Relaxed structures: Ag(001) on LiF(001) (rock salt structure)

The metal film is strained to fit the substrate, and the learned potential PET-MAD placed it. DFT then relaxed the substrate's upper half and the film's two nearest planes, with the rest of the film rigid.

The strained film alone (36 Ag atoms), relaxed in r2SCAN+rVV10:
36
Lattice="2.8095 8.4285 0 -8.4285 2.8095 0 0 0 27.8754" pbc="T T F"
Ag -1.013 2.246 16.383
Ag -3.794 3.263 16.386
Ag -6.614 4.166 16.36
Ag -0.041 5.047 16.422
Ag -2.824 6.058 16.428
Ag -5.645 6.965 16.395
Ag 0.939 7.839 16.383
Ag -1.844 8.854 16.392
Ag -4.666 9.759 16.361
Ag -0.022 0.389 18.307
Ag -2.831 1.338 18.328
Ag -5.643 2.292 18.309
Ag 0.9 3.194 18.321
Ag -1.914 4.141 18.326
Ag -4.725 5.097 18.321
Ag 1.864 6.012 18.322
Ag -0.944 6.963 18.326
Ag -3.761 7.916 18.323
Ag -0.96 2.276 20.295
Ag -3.77 3.212 20.295
Ag -6.58 4.149 20.295
Ag -0.024 5.085 20.295
Ag -2.833 6.022 20.295
Ag -5.643 6.958 20.295
Ag 0.913 7.895 20.295
Ag -1.897 8.831 20.295
Ag -4.706 9.768 20.295
Ag -0.024 0.403 22.333
Ag -2.833 1.339 22.333
Ag -5.643 2.276 22.333
Ag 0.913 3.212 22.333
Ag -1.897 4.149 22.333
Ag -4.707 5.085 22.333
Ag 1.849 6.022 22.333
Ag -0.96 6.958 22.333
Ag -3.77 7.895 22.333

The substrate's slab alone (50 F and 50 Li atoms), relaxed in r2SCAN+rVV10:
100
Lattice="2.8095 8.4285 0 -8.4285 2.8095 0 0 0 27.8754" pbc="T T F"
F -4.215 1.407 5.5
F -1.405 1.407 5.5
F -7.024 4.216 5.5
F -4.215 4.216 5.5
F -1.405 4.216 5.5
F 1.404 4.216 5.5
F -4.215 7.026 5.5
F -1.405 7.026 5.5
F 1.404 7.026 5.5
F -4.215 9.835 5.5
Li 0 0.003 5.559
Li -5.619 2.812 5.559
Li -2.809 2.812 5.559
Li 0 2.812 5.559
Li -5.619 5.622 5.559
Li -2.809 5.622 5.559
Li 0 5.622 5.559
Li -5.619 8.431 5.559
Li -2.809 8.431 5.559
Li 0 8.431 5.559
F 0 0.002 7.512
Li -4.214 1.407 7.5
Li -1.404 1.407 7.5
F -5.619 2.812 7.512
F -2.809 2.812 7.512
F 0 2.812 7.512
Li -7.023 4.216 7.5
Li -4.214 4.216 7.5
Li -1.404 4.216 7.5
Li 1.405 4.216 7.5
F -5.619 5.621 7.512
F -2.809 5.621 7.512
F 0 5.621 7.512
Li -4.214 7.026 7.5
Li -1.404 7.026 7.5
Li 1.405 7.026 7.5
F -5.619 8.43 7.512
F -2.809 8.431 7.512
F 0 8.43 7.512
Li -4.214 9.835 7.5
Li 0 0 9.497
F -4.214 1.405 9.497
F -1.405 1.405 9.497
Li -5.619 2.809 9.497
Li -2.809 2.809 9.497
Li 0 2.809 9.497
F -7.024 4.214 9.497
F -4.214 4.214 9.497
F -1.405 4.214 9.497
F 1.405 4.214 9.497
Li -5.619 5.619 9.497
Li -2.809 5.619 9.497
Li 0 5.619 9.497
F -4.214 7.024 9.497
F -1.405 7.024 9.497
F 1.405 7.024 9.497
Li -5.619 8.428 9.497
Li -2.809 8.428 9.497
Li 0 8.428 9.497
F -4.214 9.833 9.497
Li -1.407 1.402 11.489
F -5.622 2.807 11.477
F -2.812 2.807 11.477
F -0.003 2.807 11.477
Li -7.027 4.211 11.489
Li -4.217 4.211 11.489
Li -1.407 4.211 11.489
Li 1.402 4.211 11.489
F -5.622 5.616 11.477
F -2.812 5.616 11.477
F -0.003 5.616 11.477
Li -4.217 7.021 11.489
Li -1.407 7.021 11.489
Li 1.402 7.021 11.489
F -5.622 8.426 11.477
F -2.812 8.426 11.477
F -0.003 8.426 11.477
F 2.807 8.426 11.477
Li -4.217 9.83 11.489
Li -1.407 9.83 11.489
Li -5.623 2.808 13.426
Li -2.814 2.808 13.426
Li -0.004 2.808 13.426
Li -5.623 5.617 13.426
Li -2.814 5.617 13.426
Li -0.004 5.617 13.426
Li -5.623 8.427 13.426
Li -2.814 8.427 13.426
Li -0.004 8.427 13.426
Li 2.805 8.427 13.426
F -1.407 1.398 13.485
F -7.026 4.208 13.485
F -4.216 4.208 13.485
F -1.407 4.208 13.485
F 1.403 4.208 13.485
F -4.216 7.017 13.485
F -1.407 7.017 13.485
F 1.403 7.017 13.485
F -4.216 9.827 13.485
F -1.407 9.827 13.485

The strained film alone (36 Ag atoms), relaxed in r2SCAN+rVV10:
36
Lattice="2.8095 8.4285 0 -8.4285 2.8095 0 0 0 27.8754" pbc="T T F"
Ag -0.963 2.263 15.916
Ag -3.772 3.2 15.916
Ag -6.582 4.136 15.916
Ag -0.026 5.072 15.916
Ag -2.836 6.009 15.916
Ag -5.645 6.945 15.916
Ag 0.91 7.882 15.916
Ag -1.899 8.819 15.916
Ag -4.709 9.755 15.916
Ag -0.026 0.39 17.844
Ag -2.835 1.327 17.844
Ag -5.645 2.263 17.844
Ag 0.911 3.2 17.844
Ag -1.899 4.136 17.844
Ag -4.708 5.073 17.844
Ag 1.847 6.009 17.844
Ag -0.962 6.946 17.844
Ag -3.772 7.882 17.844
Ag -0.961 2.265 19.816
Ag -3.77 3.201 19.816
Ag -6.58 4.138 19.816
Ag -0.024 5.074 19.816
Ag -2.834 6.011 19.816
Ag -5.643 6.947 19.816
Ag 0.912 7.884 19.816
Ag -1.897 8.82 19.816
Ag -4.707 9.757 19.816
Ag -0.024 0.392 21.853
Ag -2.834 1.328 21.853
Ag -5.643 2.265 21.853
Ag 0.912 3.201 21.853
Ag -1.897 4.138 21.853
Ag -4.707 5.074 21.853
Ag 1.849 6.011 21.853
Ag -0.961 6.947 21.853
Ag -3.77 7.884 21.853
